Relaxed structures: R3m BaTiO3(11-20) on Fm-3m Cs2PtCl6(110)

3 cells of BaTiO3(11-20) on 1 of Cs2PtCl6(110), with [0001] along [1-10]; the film is strained by +3.7% and +3.4% in the plane and −0.9% along its normal. The learned potential PET-MAD placed the film on the substrate, for up to three pairs of terminations. DFT then relaxed up to 6 Å on each side of the interface, with the rest of the substrate held and the rest of the film rigid, and the same atoms of each slab alone.

The interface (21 Ba, 36 Cl, 12 Cs, 63 O, 6 Pt and 21 Ti atoms), relaxed in r2SCAN+rVV10:
159
Lattice="7.1792 0 0 0 10.153 0 0 0 56" pbc="T T F"
Cl 1.934 5.071 7.138
Cl 5.24 5.074 7.134
Cs 0.004 2.634 8.797
Cl 3.589 2.735 8.777
Pt 3.588 5.075 8.778
Cl 3.586 7.416 8.774
Cs 0 7.516 8.801
Cl 1.934 5.073 10.448
Cl 5.246 5.074 10.444
Cl 1.645 -0.001 10.693
Cl 5.535 10.151 10.694
Pt 0.001 0.001 12.361
Cl 0 2.339 12.361
Cs 3.59 2.548 12.373
Cs 3.593 7.604 12.37
Cl 0 7.816 12.364
Cl 1.654 0 14.018
Cl 5.526 0 14.018
Cl 1.936 5.077 14.3
Cl 5.243 5.077 14.3
Cs 0 2.538 15.954
Cl 3.59 2.738 15.954
Pt 3.59 5.077 15.954
Cl 3.59 7.415 15.954
Cs 0 7.615 15.954
Cl 1.936 5.077 17.608
Cl 5.243 5.077 17.608
Cl 1.654 0 17.89
Cl 5.526 0 17.89
Pt 0 0 19.544
Cl 0 2.339 19.544
Cs 3.59 2.538 19.544
Cs 3.59 7.615 19.544
Cl 0 7.814 19.544
Cl 1.654 0 21.197
Cl 5.526 0 21.197
Cl 1.936 5.077 21.48
Cl 5.243 5.077 21.48
Pt 3.594 5.078 23.136
Cl 3.591 7.42 23.142
Cs 7.167 7.633 23.116
Cs 7.145 2.551 23.157
Cl 3.584 2.743 23.161
Cl 1.959 5.081 24.811
Cl 5.274 5.082 24.769
Cl 1.565 0.067 24.883
Cl 5.447 0.036 25.308
Cl 0.195 7.801 26.622
Cs 3.781 7.55 26.711
Pt 0.161 10.129 26.718
Cl 0.102 2.324 26.879
Cs 3.771 2.75 27.004
Cl 2.091 0.065 27.969
Cl 5.909 10.018 28.623
O 5.594 4.928 29.733
O 3.429 1.717 29.823
O 1.113 8.222 29.931
Ba 5.84 2.445 30.828
Ba 0.929 5.841 30.903
Ba 3.455 9.264 30.866
O 0.971 0.683 31.039
O 3.178 4.167 31.046
O 5.618 7.434 31.008
Ti 0.121 9.146 31.011
Ti 2.463 2.404 31.105
Ti 4.786 5.728 31.057
O 0.817 3.31 32.239
O 3.18 6.755 32.222
O 5.63 10.149 32.244
O 5.697 4.957 32.432
O 3.347 1.658 32.489
O 0.864 8.402 32.52
Ti 4.795 0.784 33.71
O 5.731 2.368 33.732
Ti 7.15 4.128 33.714
O 0.899 5.716 33.699
Ti 2.361 7.563 33.693
O 3.314 9.139 33.693
Ba 1.056 0.75 33.783
Ba 3.433 4.166 33.8
Ba 5.822 7.533 33.765
O 0.938 3.282 35.078
O 3.318 6.678 35.062
O 5.727 10.052 35.077
O 3.33 1.602 35.198
O 5.712 4.981 35.186
O 0.936 8.363 35.203
O 0.927 0.669 36.539
Ti 2.378 2.448 36.539
Ba 5.856 2.445 36.539
O 3.32 4.054 36.539
Ba 1.07 5.829 36.539
Ti 4.771 5.832 36.539
O 5.713 7.438 36.539
Ba 3.463 9.213 36.539
Ti 7.164 9.216 36.539
O 3.302 1.626 37.925
O 5.695 5.01 37.925
O 0.909 8.394 37.925
O 0.91 3.316 37.958
O 3.303 6.7 37.958
O 5.696 10.084 37.958
Ba 1.07 0.752 39.339
Ti 4.771 0.755 39.34
O 5.713 2.362 39.339
Ba 3.463 4.137 39.339
Ti 7.164 4.14 39.34
O 0.927 5.746 39.339
Ti 2.378 7.524 39.34
Ba 5.856 7.521 39.339
O 3.32 9.13 39.339
O 0.909 3.318 40.725
O 3.302 6.702 40.725
O 5.695 10.087 40.725
O 3.303 1.624 40.758
O 5.696 5.008 40.758
O 0.91 8.392 40.758
O 0.927 0.669 42.14
Ti 2.378 2.448 42.14
Ba 5.856 2.445 42.139
O 3.32 4.054 42.14
Ba 1.07 5.829 42.139
Ti 4.771 5.832 42.14
O 5.713 7.438 42.14
Ba 3.463 9.213 42.139
Ti 7.164 9.216 42.14
O 3.302 1.626 43.525
O 5.695 5.01 43.525
O 0.909 8.394 43.525
O 0.91 3.316 43.558
O 3.303 6.7 43.558
O 5.696 10.084 43.558
Ba 1.05 0.777 44.9
Ba 3.443 4.162 44.9
Ba 5.836 7.546 44.9
Ti 4.772 0.781 44.971
O 5.71 2.36 44.968
Ti 7.165 4.165 44.971
O 0.924 5.744 44.968
Ti 2.379 7.549 44.971
O 3.317 9.129 44.968
O 3.314 1.62 46.207
O 5.707 5.005 46.207
O 0.92 8.389 46.207
O 0.825 3.351 46.428
O 3.218 6.736 46.428
O 5.611 10.12 46.428
Ti 2.478 2.373 47.63
Ti 4.871 5.757 47.63
Ti 0.085 9.142 47.63
O 0.857 0.725 47.682
O 3.25 4.11 47.682
O 5.643 7.494 47.682
Ba 5.813 2.481 47.824
Ba 1.027 5.865 47.824
Ba 3.42 9.249 47.824
O 3.4 1.557 48.853
O 5.793 4.941 48.853
O 1.006 8.326 48.853

The strained slab of R3m BaTiO3(11-20) alone (21 Ba, 63 O and 21 Ti atoms), relaxed in r2SCAN+rVV10:
105
Lattice="7.1792 0 0 0 10.153 0 0 0 33.6" pbc="T T F"
O 3.365 1.557 7.317
O 5.636 5.064 7.288
O 0.997 8.349 7.327
Ba 5.675 2.571 8.311
Ba 0.983 5.854 8.322
Ba 3.353 9.286 8.33
O 0.823 0.763 8.471
Ti 2.375 2.334 8.523
O 3.118 4.059 8.496
O 5.66 7.602 8.508
Ti 0.037 9.155 8.527
Ti 4.824 5.902 8.566
O 5.565 0.039 9.712
O 0.717 3.379 9.714
O 3.175 6.774 9.652
O 5.652 5.085 9.949
O 3.235 1.622 9.968
O 0.881 8.445 9.966
Ti 4.723 0.824 11.168
O 5.637 2.421 11.185
Ba 3.38 4.175 11.236
Ti 7.111 4.196 11.179
O 0.889 5.78 11.16
Ti 2.337 7.575 11.171
O 3.283 9.138 11.176
Ba 0.981 0.809 11.254
Ba 5.805 7.593 11.28
O 0.884 3.329 12.544
O 3.285 6.699 12.525
O 5.678 10.099 12.546
O 3.268 1.635 12.672
O 5.671 5.031 12.666
O 0.896 8.402 12.669
O 0.879 0.711 14.012
Ti 2.33 2.489 14.012
Ba 5.808 2.486 14.012
O 3.272 4.095 14.012
Ba 1.022 5.87 14.012
Ti 4.723 5.873 14.012
O 5.665 7.479 14.012
Ba 3.415 9.254 14.012
Ti 7.116 9.257 14.012
O 3.254 1.667 15.398
O 0.862 3.357 15.431
O 5.647 5.051 15.398
O 3.255 6.741 15.431
O 0.861 8.435 15.398
O 5.648 10.125 15.431
Ba 1.022 0.793 16.812
Ti 4.723 0.796 16.812
O 5.665 2.403 16.812
Ba 3.415 4.178 16.812
Ti 7.116 4.181 16.812
O 0.879 5.787 16.812
Ti 2.33 7.565 16.812
Ba 5.808 7.562 16.812
O 3.272 9.171 16.812
O 3.255 1.665 18.231
O 0.861 3.359 18.198
O 5.648 5.049 18.231
O 3.254 6.743 18.198
O 0.862 8.433 18.231
O 5.647 10.128 18.198
O 0.879 0.711 19.613
Ti 2.33 2.489 19.613
Ba 5.808 2.486 19.612
O 3.272 4.095 19.613
Ba 1.022 5.87 19.612
Ti 4.723 5.873 19.613
O 5.665 7.479 19.613
Ba 3.415 9.254 19.612
Ti 7.116 9.257 19.613
O 3.254 1.667 20.998
O 0.862 3.357 21.031
O 5.647 5.051 20.998
O 3.255 6.741 21.031
O 0.861 8.435 20.998
O 5.648 10.125 21.031
Ba 1.002 0.818 22.373
Ti 4.724 0.822 22.444
O 5.662 2.401 22.441
Ba 3.395 4.203 22.373
Ti 7.117 4.206 22.444
O 0.876 5.785 22.441
Ti 2.33 7.59 22.444
Ba 5.788 7.587 22.373
O 3.269 9.17 22.441
O 3.265 1.661 23.68
O 5.659 5.045 23.68
O 0.872 8.43 23.68
O 5.563 0.008 23.901
O 0.776 3.392 23.901
O 3.169 6.777 23.901
Ti 2.43 2.414 25.103
Ti 4.823 5.798 25.103
Ti 0.037 9.183 25.103
O 0.809 0.766 25.155
O 3.202 4.151 25.155
O 5.595 7.535 25.155
Ba 5.765 2.522 25.297
Ba 0.979 5.906 25.297
Ba 3.372 9.29 25.297
O 3.352 1.598 26.326
O 5.745 4.982 26.326
O 0.958 8.367 26.326
